Relaxed surfaces of TiPt2Mg (I4/mmm)

Miller indices refer to the conventional cell with roughly a = 4.1 Å, c = 7.4 Å. A slab's termination, or an adsorbate's site, needn't be the most stable one. Unless it was free, the lattice is the bulk crystal's, which may come from another functional.

A (112) slab (7 Mg, 14 Pt and 7 Ti atoms), relaxed in r2SCAN:
28
Lattice="4.6905 0 0 0 5.7653 0 0 0 28.344" pbc="T T F"
Mg 2.546 0 7.03
Pt 0.204 1.456 7.407
Pt 0.204 4.31 7.407
Ti 2.56 2.883 7.509
Ti 0.131 0 9.498
Pt 2.473 1.411 9.626
Mg 0.167 2.883 9.632
Pt 2.473 4.354 9.626
Mg 3.028 0 11.902
Pt 0.66 1.437 11.915
Ti 2.989 2.883 11.871
Pt 0.66 4.328 11.915
Ti 1.147 0 14.172
Pt 3.492 1.445 14.172
Mg 1.147 2.883 14.172
Pt 3.492 4.32 14.172
Mg 3.957 0 16.442
Pt 1.634 1.437 16.429
Pt 1.634 4.328 16.429
Ti 3.996 2.883 16.473
Pt 4.512 1.411 18.718
Mg 2.127 2.883 18.712
Pt 4.512 4.354 18.718
Ti 2.163 0 18.846
Ti 4.425 2.883 20.835
Pt 2.09 1.456 20.937
Pt 2.09 4.31 20.937
Mg 4.439 0 21.314

A (213) slab (14 Mg, 28 Pt and 14 Ti atoms), relaxed in r2SCAN:
56
Lattice="9.1158 0 0 -1.8232 9.2021 0 0 0 24.9631" pbc="T T F"
Mg 7.259 5.44 7.363
Pt 0.156 3.616 7.898
Pt -0.789 7.993 7.892
Ti 1.783 1.505 8.124
Ti 0.884 6.11 8.284
Mg 4.694 2.262 8.49
Mg 3.763 6.825 8.515
Pt 1.892 8.82 8.509
Pt 2.821 4.168 8.611
Pt 6.438 0.249 9.215
Pt 5.536 4.902 9.329
Ti 7.371 2.992 9.45
Ti 6.425 7.549 9.508
Pt -0.013 0.996 9.779
Pt -0.901 5.581 10.068
Mg 0.029 8.223 10.316
Mg 0.936 3.584 10.353
Pt 2.784 1.652 10.537
Pt 1.858 6.25 10.697
Ti 2.797 8.805 10.889
Ti 3.659 4.215 11.008
Pt 5.467 2.301 11.263
Pt 4.537 6.83 11.394
Mg 7.279 0.248 11.704
Mg 6.344 4.829 11.869
Pt 8.174 2.822 12.078
Pt 7.266 7.444 12.104
Ti 0.908 0.84 12.389
Ti 0.003 5.395 12.574
Pt 1.854 3.414 12.886
Pt 0.938 7.993 12.859
Mg 3.683 1.406 13.094
Mg 2.749 5.988 13.259
Pt 3.667 8.607 13.569
Pt 4.56 3.934 13.7
Ti 6.368 2.021 13.956
Ti 5.408 6.632 14.074
Pt 6.346 9.188 14.266
Pt 7.244 4.584 14.426
Mg -0.024 2.651 14.61
Mg -0.94 7.215 14.647
Pt 1.812 0.654 14.895
Pt 0.924 5.239 15.184
Ti 2.656 3.243 15.513
Ti 1.78 7.889 15.455
Pt 4.492 1.334 15.635
Pt 3.589 5.987 15.748
Pt 7.207 2.067 16.352
Mg 4.441 8.612 16.448
Mg 5.333 3.974 16.474
Pt 6.312 6.617 16.454
Ti 0.027 0.126 16.679
Ti -0.872 4.73 16.839
Pt 0.756 2.619 17.065
Pt -0.123 7.444 17.071
Mg 2.768 0.795 17.6

A (100) slab (7 Mg, 14 Pt and 7 Ti atoms), relaxed in r2SCAN:
28
Lattice="4.0767 0 0 0 7.4002 0 0 0 26.9301" pbc="T T F"
Mg 0 3.7 6.928
Ti 0 0 7.275
Pt 2.038 1.687 7.431
Pt 2.038 5.713 7.431
Ti 2.038 3.7 9.186
Mg 2.038 0 9.412
Pt 0 1.887 9.382
Pt 0 5.513 9.382
Ti 0 0 11.416
Pt 2.038 1.847 11.434
Mg 0 3.7 11.374
Pt 2.038 5.554 11.434
Mg 2.038 0 13.465
Pt 0 1.883 13.465
Ti 2.038 3.7 13.465
Pt 0 5.517 13.465
Ti 0 0 15.515
Pt 2.038 1.847 15.497
Pt 2.038 5.554 15.497
Mg 0 3.7 15.556
Mg 2.038 0 17.518
Pt 0 1.887 17.548
Pt 0 5.513 17.548
Ti 2.038 3.7 17.744
Pt 2.038 1.687 19.499
Pt 2.038 5.713 19.499
Ti 0 0 19.655
Mg 0 3.7 20.002
